Relaxed structures from a DFT study of these cases:
- bulk polar (Pca21) ZrO2; stress-free
- bulk fcc Ir; stress-free
- a shorted capacitor of polar (Pca21) ZrO2 (111) between Ir(111) electrodes; 6 cation planes thick, fcc Ir strained to fit the film, abrupt single-domain model

They can include metastable forms, forms that only their symmetry keeps from distorting, and reference structures, such as a clean host or a free molecule. Many lattices were held, and may come from another functional. Learned potentials proposed many of the starting structures, and made any amorphous part.

A periodic stack of film and electrode (35 Ir, 48 O and 24 Zr atoms), relaxed in r2SCAN+rVV10 with its third lattice vector free:
107
Lattice="-3.5037 6.2559 0 -7.3049 0 0 -2.6955 0.9067 29.2635" pbc="T T T"
Zr -8.981 3.251 0.152
O -3.549 2.023 0.464
O -9.054 5.41 0.942
O -6.937 2.943 0.956
O -0.635 0.437 1.719
O -4.59 3.801 1.907
O -6.848 6.282 2.08
O -9.15 3.224 2.261
O -5.504 1.183 2.804
Zr -3.572 2.081 2.767
Zr -7.31 2.122 2.904
Zr -8.702 5.313 3.003
Zr -5.177 5.376 3.077
O -6.975 4.141 3.501
O -1.744 1.237 3.834
O -3.214 5.122 3.889
O -4.118 2.576 4.652
O -8.1 5.887 4.967
O -6.862 2.147 5.088
O -5.357 5.363 5.224
O -9.011 3.324 5.715
Zr -7.039 4.178 5.762
Zr -1.408 1.183 5.935
Zr -3.511 4.255 5.86
Zr -5.18 1.26 6.047
O -10.486 6.267 6.463
O -5.228 3.366 6.793
O -3.212 1.019 6.857
O -7.614 4.686 7.643
O -8.1 1.773 7.91
O -3.051 4.269 8.038
O -5.36 1.236 8.185
O -5.21 5.459 8.641
Zr -10.555 6.306 8.721
Zr -7.019 6.378 8.826
Zr -4.906 3.326 8.9
Zr -8.677 3.39 9.006
O -3.18 2.135 9.432
O -6.705 3.146 9.833
O -8.746 5.498 9.769
O -7.646 0.58 10.596
O -4.257 3.954 10.817
O -6.555 6.361 10.991
O -8.847 3.374 11.158
O -5.207 1.317 11.637
Zr -3.241 2.174 11.644
Zr -7.034 2.233 11.777
Zr -8.386 5.425 11.87
Zr -4.86 5.497 12.01
O -6.627 4.247 12.425
O -8.797 1.368 12.737
O -10.191 5.389 12.819
O -3.941 2.885 13.39
O -7.646 6.088 13.78
O -6.635 2.22 13.93
O -5.017 5.546 14.203
O -8.666 3.58 14.432
Zr -6.774 4.317 14.655
Zr -8.356 1.31 14.83
Zr -4.898 1.394 14.78
Zr -10.533 4.318 14.768
O -10.01 6.404 15.38
O -2.969 1.735 15.472
O -5.052 3.419 15.534
Ir -5.903 0.561 17.42
Ir -3.181 1.513 17.512
Ir -7.905 2.414 17.508
Ir -5.267 3.32 17.547
Ir -7.33 5.053 17.473
Ir -9.931 4.194 17.586
Ir -4.694 5.967 17.577
Ir -7.819 6.577 19.643
Ir -8.974 1.213 19.718
Ir -6.339 2.08 19.659
Ir -3.719 2.985 19.693
Ir -8.379 3.9 19.742
Ir -5.782 4.771 19.716
Ir -10.444 5.676 19.751
Ir -7.41 0.924 21.926
Ir -4.783 1.817 21.885
Ir -9.467 2.699 21.924
Ir -6.826 3.614 21.917
Ir -4.208 4.501 21.925
Ir -8.876 5.398 21.927
Ir -6.251 6.289 21.932
Ir -7.896 2.429 24.077
Ir -5.261 3.322 24.14
Ir -9.977 4.191 24.137
Ir -7.306 5.111 24.12
Ir -9.373 6.879 24.121
Ir -3.227 1.525 24.155
Ir -12.005 6.008 24.176
Ir -8.914 1.309 26.349
Ir -6.342 2.136 26.263
Ir -3.722 2.977 26.321
Ir -8.354 3.937 26.259
Ir -5.798 4.817 26.349
Ir -10.428 5.684 26.271
Ir -7.848 6.571 26.309
O -10.537 5.423 28.245
O -3.753 2.561 28.368
O -8.374 1.931 28.458
O -5.985 5.112 28.456
O -8.194 6.261 28.901
Zr -7.933 4.099 29.12
Zr -6.243 7.114 29.128
Zr -6.557 0.906 29.222
